Relaxed crystal structures

LaGdI6 (R3), relaxed in r2SCAN:
{"group": "R3", "cell": {"a": 7.902, "c": 21.738}, "sites": [["Gd", "3a", 0, 0, 0.1663], ["La", "3a", 0, 0, 0.8337], ["I", "9b", -0.0103, 0.3483, 0.4174], ["I", "9b", -0.0122, 0.6427, 0.5821]]}
